Relaxed structures: P63/mmc Mg(0001) on R-3 La4Ti3O12(0001)

3 cells of Mg(0001) on 1 of La4Ti3O12(0001), with [01-10] along [1-210]; the film is strained by +2.0% and +2.0% in the plane and −0.9% along its normal. The learned potential PET-MAD placed the film on the substrate, for up to three pairs of terminations. DFT then relaxed up to 6 Å on each side of the interface, with the rest of the substrate held and the rest of the film rigid, and the same atoms of each slab alone.

The interface (La12Mg15O36Ti9), relaxed in r2SCAN+rVV10:
72
Lattice="5.5496 0 0 -2.7748 4.8061 0 0 0 50.4" pbc="T T F"
O 3.93 0.423 6.801
O 1.173 1.196 6.802
La 0 3.211 6.771
O 3.224 3.193 6.801
Ti 2.774 1.603 7.581
La 5.548 0.001 8.709
O -1.185 2.112 8.921
O 1.534 2.727 8.915
O -0.358 4.768 8.912
Ti 0 3.204 10.052
O 0.339 1.615 11.106
O -1.54 3.713 11.109
O 1.22 4.294 11.098
La 2.775 1.602 11.205
Ti 0 0 12.389
O 1.602 0.502 13.204
O 4.314 1.136 13.204
O 2.409 3.168 13.204
La 0 3.204 13.506
La 2.775 1.602 15.205
O 0.366 1.638 15.507
O -1.539 3.67 15.507
O 1.173 4.304 15.507
Ti 0 0 16.323
La 0 3.204 17.506
O 1.549 0.525 17.623
O 4.321 1.079 17.623
O 2.454 3.202 17.623
Ti 2.775 1.602 18.703
O 3.095 0.002 19.782
O 1.229 2.125 19.782
O 4.001 2.679 19.782
La 0 0 19.899
Ti 0 3.204 21.083
O -0.366 1.566 21.898
O 1.602 3.706 21.898
O -1.235 4.34 21.898
La 2.775 1.602 22.201
La 0 0 23.899
O 3.141 0.036 24.201
O 1.236 2.068 24.201
O 3.948 2.702 24.201
Ti 0 3.204 25.017
La 2.776 1.599 26.153
O -0.281 1.611 26.31
O 1.56 3.719 26.302
O -1.193 4.238 26.402
Ti 5.515 0.01 27.379
O 3.938 0.58 28.403
La -0.039 3.213 28.486
O 1.167 1.085 28.614
O 2.956 3.244 28.613
Ti 2.798 1.567 29.768
O -1.09 2.091 30.577
O -0.175 4.662 30.611
La -2.755 4.782 30.614
O 1.742 2.482 31.102
Mg -0.022 3.171 31.995
Mg 2.568 1.831 33.013
Mg 5.363 0.248 33.825
Mg 3.414 0.245 36.029
Mg 0.807 1.944 36.02
Mg 3.572 3.359 36.036
Mg 5.371 0.237 38.61
Mg 2.597 1.839 38.61
Mg -0.178 3.441 38.61
Mg 3.522 0.234 41.183
Mg 0.747 1.836 41.183
Mg 3.522 3.438 41.183
Mg 5.372 0.237 43.772
Mg 2.597 1.839 43.772
Mg -0.178 3.441 43.772

The strained slab of P63/mmc Mg(0001) alone (Mg15), relaxed in r2SCAN+rVV10:
15
Lattice="5.5496 0 0 -2.7748 4.8061 0 0 0 24" pbc="T T F"
Mg 5.339 0.232 6.842
Mg 2.563 1.832 6.841
Mg -0.21 3.435 6.844
Mg 3.487 0.23 9.43
Mg 0.714 1.831 9.432
Mg 3.488 3.434 9.429
Mg 5.339 0.228 11.997
Mg 2.564 1.83 11.997
Mg -0.211 3.432 11.997
Mg 3.489 0.225 14.569
Mg 0.714 1.827 14.569
Mg 3.489 3.429 14.569
Mg 5.339 0.228 17.159
Mg 2.565 1.829 17.159
Mg -0.21 3.432 17.159
